Relaxed point defects in Ag2CdSnSeS3 (Cm)

Each is one defect in a periodic cell, named by the atoms that it adds and removes. Nearby atoms may have rearranged, and its site needn't be the most stable one. Unless it was free, the lattice is the bulk crystal's, which may come from another functional.

One interstitial H atom (Ag12Cd6HS18Se6Sn6, charge +1), loosely relaxed in r2SCAN+rVV10:
49
Lattice="8.1808 -4.0459 -5.9978 -8.2478 4.0459 -6.0034 8.2143 8.0919 0.0028" pbc="T T T"
S 1.989 2.156 -10.568
S 6.066 6.194 -10.523
Cd 1.834 0.021 -9.226
Sn 1.968 4.08 -9.086
Cd 6.085 4.067 -9.125
Sn 6.074 8.097 -9.027
S 4.092 0.152 -7.777
S 8.191 4.009 -7.682
S 0.011 4.107 -7.672
S 4.082 8.113 -7.664
Se 12.199 4.275 -7.564
H 4.156 -1.185 -7.456
Se 8.059 0.077 -7.513
Se 3.973 3.973 -7.532
Se -4.262 4.053 -7.524
Se -0.178 8.11 -7.486
Se 8.085 8.109 -7.484
Ag 12.322 2.093 -6.07
Ag 7.99 5.878 -6.069
Ag 4.061 6.184 -6.071
Ag -4.155 6.256 -6.052
Ag 8.214 -2.104 -6.034
Ag -0.012 2.234 -6.033
Ag 0.05 5.942 -5.962
Ag 4.084 9.976 -5.998
Ag -0.069 10.29 -5.977
Ag 4.05 1.889 -5.869
Ag 8.228 2.224 -5.914
Ag 12.183 5.713 -5.347
S -2.081 2.125 -4.58
S -2.097 6.022 -4.614
S 2.009 10.036 -4.58
S 6.214 -2.087 -4.49
S 1.97 1.956 -4.504
S 10.293 1.971 -4.539
S 6.134 2.144 -4.521
S 6.044 6.002 -4.516
S 2.066 6.177 -4.51
S 9.982 6.183 -4.503
Sn -1.987 4.089 -3.201
Cd 6.126 0.051 -3.067
Cd 10.18 4.048 -3.058
Cd 2.046 4.066 -3.068
Sn 1.972 8.128 -3.082
Cd 6.173 8.109 -3.114
Sn 1.961 0.023 -3.041
Sn 6.078 4.076 -3.046
S 0.007 0.032 -1.626
S 4.131 4.146 -1.615

One interstitial H atom (Ag12Cd6HS18Se6Sn6, charge -1), loosely relaxed in r2SCAN+rVV10:
49
Lattice="8.1808 -4.0459 -5.9978 -8.2478 4.0459 -6.0034 8.2143 8.0919 0.0028" pbc="T T T"
S 6.096 6.175 -10.543
S 1.952 2.066 -10.431
Cd 6.041 3.996 -9.181
Sn 6.087 8.098 -9.068
Cd 2.026 -0.054 -9.024
Sn 1.953 4.041 -9.02
S 4.1 -0.042 -7.674
S 8.164 4.026 -7.715
Se -4.295 4.122 -7.551
S -0.036 4.062 -7.645
S 4.148 8.144 -7.634
Se 12.154 3.956 -7.543
Se 3.974 4.071 -7.489
Se -0.067 8.057 -7.512
Se 8.065 8.142 -7.503
Se 8.886 -0.024 -7.14
H 10.171 -0.077 -6.324
Ag 4.057 -1.923 -6.079
Ag 4.131 1.823 -6.064
Ag 8.257 5.914 -6.071
Ag -0.062 10.281 -6.062
Ag 12.297 1.763 -5.979
Ag -4.259 6.322 -6.007
Ag 4.136 6.264 -5.984
Ag 3.984 10.07 -5.998
Ag 8.111 -2.277 -5.933
Ag -0.137 2.231 -5.91
Ag 8.233 2.268 -5.948
Ag -0.165 5.881 -5.9
S 2.018 1.92 -4.642
S -2.216 2.149 -4.568
S 6.153 2.098 -4.578
S -2.248 5.975 -4.579
S 6.201 5.983 -4.582
S 2 6.193 -4.636
S 6.063 -2.106 -4.54
S 10.241 6.161 -4.542
S 1.941 10.022 -4.538
S 10.299 1.968 -4.444
Cd 2.204 4.054 -3.286
Cd 6.073 8.153 -3.2
Sn 1.96 0.032 -3.115
Cd 6.115 0.007 -3.097
Sn 6.242 4.049 -3.128
Cd 10.31 4.094 -3.056
Sn 1.968 8.074 -3.096
Sn -1.871 4.066 -2.913
S 4.272 4.058 -1.772
S -0.026 0.02 -1.726

One interstitial H atom (Ag12Cd6HS18Se6Sn6, atomic moments summing to 0.7 μB), loosely relaxed in r2SCAN+rVV10:
49
Lattice="8.1808 -4.0459 -5.9978 -8.2478 4.0459 -6.0034 8.2143 8.0919 0.0028" pbc="T T T"
H 0.95 2.092 -10.98
S 6.151 6.156 -10.561
S 2.209 1.93 -10.472
Cd 6.107 4.061 -9.094
Sn 6.125 8.048 -9.057
Cd 1.986 -0.204 -9.011
Sn 1.949 4.175 -8.962
S 4.147 -0.056 -7.664
S 8.231 4.008 -7.691
S 4.123 8.088 -7.722
Se -0.067 8.062 -7.575
Se 8.102 0.079 -7.537
Se -4.271 3.917 -7.52
S -0.112 4.063 -7.521
Se 12.243 4.054 -7.522
Se 8.088 7.997 -7.455
Se 4.096 4.062 -7.44
Ag 7.562 -2.257 -6.566
Ag -4.067 6.155 -6.191
Ag 4.388 -1.893 -5.959
Ag 4.08 1.841 -6.045
Ag 12.358 1.883 -5.988
Ag 0.049 2.119 -6.014
Ag 4.12 6.274 -5.991
Ag 8.179 2.234 -5.909
Ag 8.307 5.785 -5.934
Ag -0.019 5.969 -5.924
Ag 4.18 9.844 -5.947
Ag 0.051 10.162 -5.949
S 10.285 2.032 -4.621
S 6.187 5.935 -4.591
S -2.139 6.01 -4.557
S 10.4 6.207 -4.647
S 2.093 9.932 -4.55
S 2.06 1.939 -4.541
S -2.01 2.109 -4.539
S 6.096 2.082 -4.533
S 2.065 6.131 -4.549
S 6.354 -2.09 -4.438
Cd 10.271 4.114 -3.204
Cd 6.113 8.044 -3.18
Sn 2.029 -0.015 -3.123
Cd 2.069 4.031 -3.109
Sn 6.148 4.032 -3.092
Sn -2.094 4.067 -3.115
Cd 6.129 0.056 -3.014
Sn 2.037 8.029 -3.048
S 8.251 7.869 -1.758
S 4.181 4.085 -1.68
